Relaxed surfaces of NiFe5S6B16N16 (C2)

Miller indices refer to the conventional cell with roughly a = 17.2 Å, b = 5.0 Å, c = 13.0 Å, beta = 90.0°. A slab's termination, or an adsorbate's site, needn't be the most stable one. Unless it was free, the lattice is the bulk crystal's, which may come from another functional.

A (001) slab (32 B, 10 Fe, 32 N, 2 Ni and 12 S atoms), relaxed in r2SCAN:
88
Lattice="5.0264 0 0 0 17.2291 0 0 0 23.7442" pbc="T T F"
B 0.412 1.395 7.105
B 2.925 1.395 7.104
N 1.669 2.11 7.089
N 4.182 2.11 7.108
B 1.668 3.548 7.09
B 4.181 3.549 7.099
N 0.412 4.263 7.096
N 2.925 4.263 7.088
B 0.412 5.702 7.101
B 2.925 5.702 7.099
N 1.668 6.417 7.094
N 4.182 6.417 7.112
B 1.668 7.856 7.109
B 4.181 7.856 7.113
N 0.412 8.571 7.111
N 2.925 8.571 7.111
B 0.411 10.01 7.104
B 2.925 10.009 7.105
N 1.668 10.724 7.108
N 4.182 10.725 7.089
B 1.668 12.163 7.099
B 4.182 12.163 7.09
N 0.412 12.878 7.088
N 2.925 12.878 7.096
B 0.411 14.317 7.099
B 2.925 14.317 7.101
N 1.668 15.032 7.112
N 4.182 15.031 7.094
B 1.668 16.471 7.113
B 4.182 16.47 7.109
N 0.412 17.185 7.111
N 2.925 17.185 7.111
S 1.416 1.385 10.585
S 3.93 4.308 10.601
S 1.412 7.229 10.585
S 3.93 10 10.585
S 1.417 12.922 10.601
S 3.925 15.843 10.585
Fe 0.157 0 11.872
Ni 2.671 0 11.872
Fe 0.159 2.822 11.873
Fe 2.672 2.824 11.871
Fe 0.159 5.791 11.874
Fe 2.672 5.793 11.871
Ni 0.158 8.615 11.872
Fe 2.671 8.615 11.872
Fe 0.159 11.438 11.871
Fe 2.672 11.436 11.873
Fe 0.159 14.407 11.871
Fe 2.672 14.405 11.874
S 1.417 4.307 13.143
S 3.93 12.922 13.143
S 3.925 1.386 13.159
S 3.93 7.229 13.159
S 1.412 10 13.159
S 1.416 15.844 13.159
N 0.412 0.044 16.633
N 2.925 0.044 16.633
B 1.668 0.758 16.631
B 4.182 0.759 16.635
N 1.668 2.198 16.632
B 0.411 2.912 16.646
B 2.925 2.912 16.643
N 2.925 4.351 16.648
B 1.668 5.066 16.646
N 1.668 6.505 16.637
B 0.411 7.22 16.64
B 2.925 7.22 16.639
N 0.412 8.658 16.633
N 2.925 8.658 16.633
B 1.668 9.373 16.635
B 4.181 9.373 16.631
N 4.182 10.812 16.632
B 0.412 11.527 16.643
B 2.925 11.527 16.646
N 0.412 12.966 16.648
B 4.181 13.68 16.646
N 4.182 15.119 16.637
B 0.412 15.834 16.639
B 2.925 15.834 16.64
N 4.182 2.198 16.65
N 0.412 4.351 16.656
B 4.182 5.066 16.654
N 4.182 6.505 16.656
N 1.668 10.812 16.65
N 2.925 12.966 16.656
B 1.668 13.681 16.654
N 1.669 15.119 16.656
